Relaxed structures: SrZrO3/PbSnO3 on KNbO3(001)

Each layer is strained to the substrate's lattice, and an alloy is one ordered cell. In a superlattice, the layers' middles were held while the interfaces relaxed.

Bulk PbSnO3, strained in its (001) plane, started from a⁻a⁻c⁺ tilts (PbSnO3), relaxed in r2SCAN:
{"group": "Pnma", "cell": {"a": 5.652, "b": 8.315, "c": 5.652}, "sites": [["O", "4c", 0.007, 0.25, 0.0526], ["O", "8d", 0.2062, 0.0227, 0.7056], ["Pb", "4c", 0.0182, 0.75, 0.5038], ["Sn", "4a", 0, 0, 0]]}

A superlattice of the two layers (72 O, 11 Pb, 11 Sn, 13 Sr and 13 Zr atoms), relaxed in r2SCAN:
120
Lattice="5.652 0 0 0 5.652 0 0 -0.2457 50.3703" pbc="T T T"
O 3.975 1.101 0.048
Pb 0.069 2.878 2.066
O 2.656 2.902 2.104
O 0.216 5.484 2.078
Pb 2.768 5.61 2.095
O 4.525 1.661 4.026
O 3.95 4.499 4.101
O 1.703 1.091 4.206
Sn 2.827 2.798 4.166
Sn 0.001 5.619 4.161
O 1.127 3.923 4.3
Pb 2.885 -0.004 6.242
O 5.44 0.04 6.245
O 3.035 2.688 6.245
Pb 5.589 2.736 6.253
O 1.137 1.622 8.227
O 1.689 4.448 8.227
Sn 2.826 2.761 8.331
Sn 0 5.587 8.331
O 3.963 1.073 8.435
O 4.515 3.899 8.435
Pb 0.063 2.744 10.414
O 2.604 2.744 10.414
O 0.222 5.57 10.414
Pb 2.763 5.57 10.414
O 4.515 1.589 12.392
O 3.963 4.415 12.392
Sn 2.826 2.728 12.496
Sn 0 5.554 12.496
O 1.689 1.041 12.6
O 1.137 3.867 12.6
O 3.048 2.712 14.579
Pb 5.589 2.712 14.579
Pb 2.889 5.538 14.579
O 5.43 5.538 14.579
O 1.688 4.378 16.52
O 1.139 1.556 16.609
Sn 2.831 2.694 16.663
O 4.53 3.82 16.739
Sn 0.003 5.521 16.664
O 3.971 1.01 16.783
Pb 0.063 2.733 18.723
O 2.623 2.82 18.746
O 0.206 5.363 18.748
Pb 2.769 5.451 18.784
O 4.514 1.528 20.69
Sn 2.825 2.659 20.828
O 3.947 4.368 20.815
Sn 5.647 5.493 20.829
O 1.706 0.958 20.874
O 1.161 3.826 21.015
O 5.519 -0.045 22.898
O 2.986 2.566 22.898
Pb 5.575 2.588 22.921
Sr 2.823 5.475 22.883
O 1.762 4.415 24.91
O 1.046 1.58 25.042
Zr 2.806 2.636 25.023
Zr 5.637 5.46 25.021
O 3.868 0.868 25.129
O 4.571 3.706 25.11
Sr 0.006 2.643 27.145
O 2.709 2.684 27.13
O 0.107 5.412 27.13
Sr 2.788 5.448 27.131
O 4.586 1.57 29.16
Zr 2.816 2.632 29.246
O 3.867 4.405 29.193
Zr 5.643 5.452 29.245
O 1.763 0.857 29.296
O 1.041 3.677 29.337
O 2.939 2.609 31.358
Sr 5.618 2.618 31.362
Sr 2.843 5.459 31.357
O 5.539 5.465 31.358
O 1.052 1.569 33.399
O 1.774 4.395 33.399
O 3.878 0.847 33.544
Zr 2.826 2.621 33.472
O 4.6 3.673 33.544
Zr 0 5.447 33.472
Sr 0.025 2.616 35.584
O 2.71 2.616 35.584
O 0.116 5.442 35.584
Sr 2.801 5.442 35.584
O 4.6 1.559 37.624
O 3.878 4.385 37.624
Zr 2.826 2.611 37.696
Zr 0 5.437 37.696
O 1.774 0.837 37.769
O 1.052 3.663 37.769
O 2.942 2.606 39.809
Sr 5.627 2.606 39.809
Sr 2.851 5.432 39.809
O 5.536 5.432 39.809
O 1.779 4.375 41.842
O 1.057 1.547 41.854
Zr 2.831 2.601 41.92
Zr 0.005 5.425 41.923
O 3.883 0.827 42
O 4.606 3.65 41.984
Sr 0.037 2.603 44.031
O 2.716 2.619 44.031
O 0.119 5.393 44.036
Sr 2.812 5.412 44.035
O 4.614 1.538 46.048
Zr 2.841 2.586 46.14
O 3.891 4.36 46.09
Zr 0.013 5.416 46.15
O 1.79 0.811 46.19
O 1.069 3.643 46.237
Sr 2.865 -0.234 48.247
O 5.543 -0.194 48.251
O 2.956 2.53 48.251
Sr 5.651 2.575 48.259
O 1.696 4.279 50.178
O 1.125 1.435 50.273
Zr 2.845 2.571 50.345
O 4.561 3.704 50.349
Sn 0.013 5.401 50.334
